Relaxed structures from a DFT study of CH3C(CH2)N adsorbed on Ni(111)

They can include metastable forms and reference structures, such as a clean host or a free molecule. Learned potentials proposed many of the starting structures, and made any amorphous part.

A slab (C3H5NNi64, net moment 38.8 μB), relaxed in rev-vdW-DF2 with the first 32 atoms held:
73
Lattice="9.8909 0 0 -4.9455 8.5658 0 0 0 22.5" pbc="T T F"
Ni 0 0 6
Ni 2.473 0 6
Ni 4.946 0 6
Ni 7.418 0 6
Ni -1.236 2.141 6
Ni 1.236 2.141 6
Ni 3.709 2.141 6
Ni 6.182 2.141 6
Ni -2.473 4.283 6
Ni 0 4.283 6
Ni 2.473 4.283 6
Ni 4.946 4.283 6
Ni -3.709 6.424 6
Ni -1.236 6.424 6
Ni 1.236 6.424 6
Ni 3.709 6.424 6
Ni 0 1.428 8.019
Ni 2.473 1.428 8.019
Ni 4.946 1.428 8.019
Ni 7.418 1.428 8.019
Ni -1.236 3.569 8.019
Ni 1.236 3.569 8.019
Ni 3.709 3.569 8.019
Ni 6.182 3.569 8.019
Ni -2.473 5.71 8.019
Ni 0 5.71 8.019
Ni 2.473 5.71 8.019
Ni 4.946 5.71 8.019
Ni -3.709 7.852 8.019
Ni -1.236 7.852 8.019
Ni 1.236 7.852 8.019
Ni 3.709 7.852 8.019
Ni 1.245 0.715 10.039
Ni 3.707 0.713 10.038
Ni 6.186 0.711 10.027
Ni 8.662 0.711 10.02
Ni 4.934 2.844 10.046
Ni 0.013 2.853 10.042
Ni 2.477 2.857 10.031
Ni 7.418 2.857 10.021
Ni 1.236 4.991 10.031
Ni 3.702 4.983 10.041
Ni 6.187 4.991 10.025
Ni -2.466 7.143 10.045
Ni 0 7.131 10.025
Ni 2.478 7.13 10.027
Ni 4.952 7.127 10.019
Ni -1.215 4.981 10.063
Ni 6.195 2.137 12.024
Ni 8.614 2.122 11.997
Ni 4.965 4.288 12.021
Ni 7.412 4.281 12.03
Ni -3.705 6.417 12.029
Ni -1.238 6.426 12.03
Ni 3.723 6.425 12.022
Ni 1.243 6.468 12.016
Ni 0.028 8.549 12.015
Ni 4.923 8.521 12.003
Ni 2.48 8.563 12.029
Ni 1.213 2.057 12.066
Ni 3.75 2.111 12.079
Ni 2.514 4.325 12.082
Ni -2.456 8.537 12.083
Ni -0.033 4.313 12.151
N 1.284 3.645 13.28
C 2.558 1.662 13.779
H 3.53 2.23 13.915
C 1.376 2.501 14.011
H 2.589 0.732 14.365
H -0.599 2.656 14.848
H 0.206 1.076 15.119
C 0.36 2.164 15.062
H 0.722 2.508 16.046

A slab (C3H5NNi64, net moment 38.2 μB), relaxed in rev-vdW-DF2 with the first 32 atoms held:
73
Lattice="9.8909 0 0 -4.9455 8.5658 0 0 0 22.5" pbc="T T F"
Ni 0 0 6
Ni 2.473 0 6
Ni 4.946 0 6
Ni 7.418 0 6
Ni -1.236 2.141 6
Ni 1.236 2.141 6
Ni 3.709 2.141 6
Ni 6.182 2.141 6
Ni -2.473 4.283 6
Ni 0 4.283 6
Ni 2.473 4.283 6
Ni 4.946 4.283 6
Ni -3.709 6.424 6
Ni -1.236 6.424 6
Ni 1.236 6.424 6
Ni 3.709 6.424 6
Ni 0 1.428 8.019
Ni 2.473 1.428 8.019
Ni 4.946 1.428 8.019
Ni 7.418 1.428 8.019
Ni -1.236 3.569 8.019
Ni 1.236 3.569 8.019
Ni 3.709 3.569 8.019
Ni 6.182 3.569 8.019
Ni -2.473 5.71 8.019
Ni 0 5.71 8.019
Ni 2.473 5.71 8.019
Ni 4.946 5.71 8.019
Ni -3.709 7.852 8.019
Ni -1.236 7.852 8.019
Ni 1.236 7.852 8.019
Ni 3.709 7.852 8.019
Ni 1.232 0.708 10.03
Ni 3.711 0.717 10.021
Ni 6.197 0.707 10.04
Ni 8.664 0.713 10.031
Ni 7.429 2.841 10.044
Ni 2.47 2.858 10.026
Ni 4.947 2.858 10.026
Ni -1.234 4.989 10.03
Ni 1.237 4.988 10.027
Ni 6.184 4.987 10.03
Ni -2.471 7.137 10.027
Ni 0.006 7.138 10.023
Ni 2.482 7.138 10.04
Ni 4.947 7.128 10.027
Ni -0.015 2.839 10.052
Ni 3.709 5.019 10.067
Ni 4.922 0.001 12.012
Ni 1.25 2.142 12.013
Ni 3.703 2.142 12.027
Ni 6.147 2.164 12.014
Ni -2.467 4.277 12.03
Ni 0 4.274 12.029
Ni 2.467 4.273 12.034
Ni 4.944 4.277 12.03
Ni -3.659 6.389 12.016
Ni -1.229 6.417 12.027
Ni 1.202 6.399 12.008
Ni -4.876 8.558 12.045
Ni -2.451 8.563 12.018
Ni 7.364 0.034 12.069
Ni 8.632 2.156 12.193
Ni 3.705 6.38 12.165
N 3.798 7.876 13.248
C 8.017 0.134 14.048
C 8.413 1.556 14.081
H -0.424 1.71 14.371
H 7.735 2.189 14.666
H 1.807 7.121 14.8
C 2.12 8.139 15.068
H 6.176 0.214 15.159
H 2.618 8.113 16.054

A slab (C3H5NNi64, net moment 38.8 μB), relaxed in rev-vdW-DF2 with the first 32 atoms held:
73
Lattice="9.8909 0 0 -4.9455 8.5658 0 0 0 22.5" pbc="T T F"
Ni 0 0 6
Ni 2.473 0 6
Ni 4.946 0 6
Ni 7.418 0 6
Ni -1.236 2.141 6
Ni 1.236 2.141 6
Ni 3.709 2.141 6
Ni 6.182 2.141 6
Ni -2.473 4.283 6
Ni 0 4.283 6
Ni 2.473 4.283 6
Ni 4.946 4.283 6
Ni -3.709 6.424 6
Ni -1.236 6.424 6
Ni 1.236 6.424 6
Ni 3.709 6.424 6
Ni 0 1.428 8.019
Ni 2.473 1.428 8.019
Ni 4.946 1.428 8.019
Ni 7.418 1.428 8.019
Ni -1.236 3.569 8.019
Ni 1.236 3.569 8.019
Ni 3.709 3.569 8.019
Ni 6.182 3.569 8.019
Ni -2.473 5.71 8.019
Ni 0 5.71 8.019
Ni 2.473 5.71 8.019
Ni 4.946 5.71 8.019
Ni -3.709 7.852 8.019
Ni -1.236 7.852 8.019
Ni 1.236 7.852 8.019
Ni 3.709 7.852 8.019
Ni 1.241 0.703 10.027
Ni 3.719 0.708 10.024
Ni 6.193 0.709 10.022
Ni 8.657 0.709 10.028
Ni 0.004 2.849 10.03
Ni 2.479 2.852 10.027
Ni 4.949 2.864 10.038
Ni 1.235 4.994 10.026
Ni 3.712 4.997 10.043
Ni 6.188 4.996 10.012
Ni -2.469 7.133 10.025
Ni 0.01 7.13 10.022
Ni 2.495 7.124 10.049
Ni 7.424 2.868 10.053
Ni -1.246 4.985 10.054
Ni 4.943 7.123 10.051
Ni 0.005 0.007 12.014
Ni 2.49 0.009 12.021
Ni -1.223 2.129 12.033
Ni 1.24 2.128 12.032
Ni 3.705 2.118 12.014
Ni 6.193 2.092 12.011
Ni 0.005 4.266 12.029
Ni 2.441 4.259 12.01
Ni -1.186 6.442 12.014
Ni 1.243 6.417 12.025
Ni 0.012 8.561 12.025
Ni 2.484 8.552 12.027
Ni 4.91 4.257 12.069
Ni -3.663 6.464 12.053
Ni -2.444 4.249 12.178
Ni 3.685 6.402 12.197
N 6.202 5.081 13.276
C 5.117 4.875 14.065
C 4.095 5.939 14.095
H 4.501 6.923 14.385
H 3.204 5.679 14.68
H 5.827 2.977 14.811
H 4.098 3.315 15.141
C 5.102 3.759 15.074
H 5.357 4.165 16.069

A slab (C3H5NNi64, net moment 39.1 μB), relaxed in rev-vdW-DF2 with the first 32 atoms held:
73
Lattice="9.8909 0 0 -4.9455 8.5658 0 0 0 22.5" pbc="T T F"
Ni 0 0 6
Ni 2.473 0 6
Ni 4.946 0 6
Ni 7.418 0 6
Ni -1.236 2.141 6
Ni 1.236 2.141 6
Ni 3.709 2.141 6
Ni 6.182 2.141 6
Ni -2.473 4.283 6
Ni 0 4.283 6
Ni 2.473 4.283 6
Ni 4.946 4.283 6
Ni -3.709 6.424 6
Ni -1.236 6.424 6
Ni 1.236 6.424 6
Ni 3.709 6.424 6
Ni 0 1.428 8.019
Ni 2.473 1.428 8.019
Ni 4.946 1.428 8.019
Ni 7.418 1.428 8.019
Ni -1.236 3.569 8.019
Ni 1.236 3.569 8.019
Ni 3.709 3.569 8.019
Ni 6.182 3.569 8.019
Ni -2.473 5.71 8.019
Ni 0 5.71 8.019
Ni 2.473 5.71 8.019
Ni 4.946 5.71 8.019
Ni -3.709 7.852 8.019
Ni -1.236 7.852 8.019
Ni 1.236 7.852 8.019
Ni 3.709 7.852 8.019
Ni 3.706 0.705 10.031
Ni 6.187 0.706 10.017
Ni 8.673 0.706 10.037
Ni 2.478 2.849 10.027
Ni 4.952 2.849 10.021
Ni 0.005 2.853 10.029
Ni 7.426 2.853 10.018
Ni 1.241 4.993 10.028
Ni 3.713 5 10.036
Ni 6.186 5.005 10.034
Ni -2.47 7.134 10.024
Ni -0.005 7.129 10.047
Ni 2.479 7.131 10.037
Ni 4.948 7.132 10.034
Ni 1.242 0.703 10.051
Ni -1.228 5.011 10.051
Ni 4.991 0.02 12.012
Ni 7.404 0.008 12.012
Ni -1.23 2.141 12.02
Ni 3.72 2.147 12.021
Ni 6.191 2.139 12.021
Ni 1.244 2.15 12.021
Ni 4.937 4.24 12.008
Ni 7.433 4.234 12.002
Ni 0.019 4.27 12.032
Ni 2.478 4.276 12.031
Ni 1.252 6.41 12.027
Ni 2.511 0.039 12.088
Ni 9.858 0 12.09
Ni 3.695 6.418 12.07
Ni 6.139 6.372 12.09
Ni -1.19 6.395 12.156
N -2.385 7.221 13.313
C 5.155 7.353 13.817
C -3.427 6.733 14.039
H -4.721 8.475 13.95
H 4.329 6.914 14.392
H -2.323 5.075 14.85
H 5.801 5.01 15.142
C -3.215 5.673 15.079
H -3.077 6.15 16.065
